Relaxed structures: P4/mmm MnPt(110) on Pnma YCuS2(101)

4 cells of MnPt(110) on 1 of YCuS2(101), with [1-10] along [010]; the film is strained by +1.2% and −1.7% in the plane and +0.2% along its normal. The learned potential PET-MAD placed the film on the substrate, for up to three pairs of terminations. DFT then relaxed up to 6 Å on each side of the interface, with the rest of the substrate held and the rest of the film rigid, and the same atoms of each slab alone.

The interface (16 Cu, 24 Mn, 24 Pt, 32 S and 16 Y atoms), relaxed in r2SCAN+rVV10:
112
Lattice="3.9301 0 0 0 14.775 0 0 0 48" pbc="T T F"
S 2.942 13.543 7.223
Cu 2.939 0.883 7.865
S 2.946 8.019 8.167
Cu 0.978 9.18 8.263
S 0.976 1.746 8.68
Y 0.978 13.673 8.918
Y 0.982 6.372 9.273
S 0.982 10.989 9.558
S 2.947 4.801 10.023
Y 2.942 2.073 10.611
Y 2.947 9.597 10.641
S 2.945 14.127 11.012
S 0.982 7.755 11.514
Cu 2.952 6.309 11.748
Cu 0.982 0.026 12.191
S 0.977 2.325 12.394
S 2.948 10.79 12.999
Cu 2.948 13.07 13.114
Cu 0.983 6.803 13.635
S 2.948 5.438 13.887
S 0.983 13.757 14.32
Y 0.983 3.638 14.722
Y 0.983 11.002 14.773
S 0.983 8.36 15.304
S 2.948 2.145 15.703
Y 2.948 14.278 16.235
Y 2.948 6.867 16.285
S 2.948 11.523 16.688
S 0.983 5.067 17.121
Cu 2.948 3.702 17.373
Cu 0.983 12.21 17.894
S 0.983 14.49 18.009
S 2.948 8.163 18.648
Cu 2.948 10.443 18.762
Cu 0.983 4.177 19.283
S 2.948 2.811 19.535
S 0.983 11.131 19.969
Y 0.983 1.012 20.371
Y 0.983 8.376 20.422
S 0.983 5.734 20.953
S 2.948 14.293 21.352
Y 2.948 4.24 21.934
Y 2.948 11.652 21.883
S 2.948 8.896 22.336
S 0.983 2.441 22.77
Cu 2.948 1.076 23.021
Cu 0.983 9.584 23.543
S 0.983 11.864 23.657
S 2.977 5.569 24.226
Cu 2.977 7.838 24.393
Cu 1.034 1.648 25.06
S 2.987 0.339 25.279
S 1.021 8.516 25.59
Y 1.011 5.737 25.994
Y 0.992 13.256 25.959
S 1.088 3.19 26.902
S 2.92 11.702 27.134
Y 3.01 9.003 27.451
S 2.982 6.239 27.854
Y 3.058 1.68 28.031
S 1.079 14.586 28.282
Cu 1.476 4.856 28.94
Cu 1.692 12.443 28.973
S 1.088 8.944 29.26
Mn 1.427 6.836 30.699
Mn 1.418 14.447 30.661
Mn 1.414 3.132 30.767
Pt 3.409 4.964 30.781
Mn 1.451 10.701 30.833
Pt 3.379 1.463 30.909
Pt 3.354 8.769 30.939
Pt 3.449 12.475 30.873
Mn 3.392 3.243 32.814
Pt 1.431 5.077 32.784
Mn 3.396 6.876 32.779
Mn 3.408 10.639 32.834
Pt 1.459 12.5 32.812
Mn 3.406 14.328 32.784
Pt 1.427 1.364 32.865
Pt 1.437 8.755 32.856
Pt 3.398 1.384 34.84
Mn 1.433 3.233 34.813
Pt 3.399 5.079 34.813
Mn 1.435 6.91 34.814
Pt 3.405 8.76 34.826
Mn 1.442 10.623 34.818
Pt 3.411 12.471 34.818
Mn 1.439 14.311 34.822
Pt 1.438 1.381 36.823
Mn 3.403 3.228 36.823
Pt 1.438 5.074 36.823
Mn 3.403 6.921 36.823
Pt 1.438 8.768 36.823
Mn 3.403 10.615 36.823
Pt 1.438 12.462 36.823
Mn 3.403 14.309 36.823
Pt 3.403 1.381 38.826
Mn 1.438 3.228 38.826
Pt 3.403 5.074 38.826
Mn 1.438 6.921 38.826
Pt 3.403 8.768 38.826
Mn 1.438 10.615 38.826
Pt 3.403 12.462 38.826
Mn 1.438 14.309 38.826
Pt 1.438 1.381 40.828
Mn 3.403 3.228 40.828
Pt 1.438 5.074 40.828
Mn 3.403 6.921 40.828
Pt 1.438 8.768 40.828
Mn 3.403 10.615 40.828
Pt 1.438 12.462 40.828
Mn 3.403 14.309 40.828

The strained slab of P4/mmm MnPt(110) alone (24 Mn and 24 Pt atoms), relaxed in r2SCAN+rVV10:
48
Lattice="3.9301 0 0 0 14.775 0 0 0 23.04" pbc="T T F"
Mn 1.504 3.142 6.437
Mn 1.504 6.836 6.437
Mn 1.504 10.529 6.437
Mn 1.504 14.223 6.437
Pt 3.468 1.295 6.603
Pt 3.468 4.989 6.603
Pt 3.468 8.682 6.603
Pt 3.468 12.376 6.603
Pt 1.503 1.295 8.518
Mn 3.467 3.142 8.5
Pt 1.503 4.989 8.518
Mn 3.467 6.836 8.5
Pt 1.503 8.683 8.518
Mn 3.467 10.529 8.5
Pt 1.503 12.376 8.518
Mn 3.467 14.223 8.5
Pt 3.468 1.295 10.517
Mn 1.503 3.142 10.513
Pt 3.468 4.989 10.517
Mn 1.503 6.835 10.513
Pt 3.468 8.682 10.517
Mn 1.503 10.529 10.513
Pt 3.468 12.376 10.517
Mn 1.503 14.223 10.513
Pt 1.503 1.295 12.521
Mn 3.468 3.142 12.521
Pt 1.503 4.988 12.521
Mn 3.468 6.835 12.521
Pt 1.503 8.682 12.521
Mn 3.468 10.529 12.521
Pt 1.503 12.376 12.521
Mn 3.468 14.223 12.521
Pt 3.468 1.295 14.524
Mn 1.503 3.142 14.524
Pt 3.468 4.988 14.524
Mn 1.503 6.835 14.524
Pt 3.468 8.682 14.524
Mn 1.503 10.529 14.524
Pt 3.468 12.376 14.524
Mn 1.503 14.223 14.524
Pt 1.503 1.295 16.526
Mn 3.468 3.142 16.526
Pt 1.503 4.988 16.526
Mn 3.468 6.835 16.526
Pt 1.503 8.682 16.526
Mn 3.468 10.529 16.526
Pt 1.503 12.376 16.526
Mn 3.468 14.223 16.526
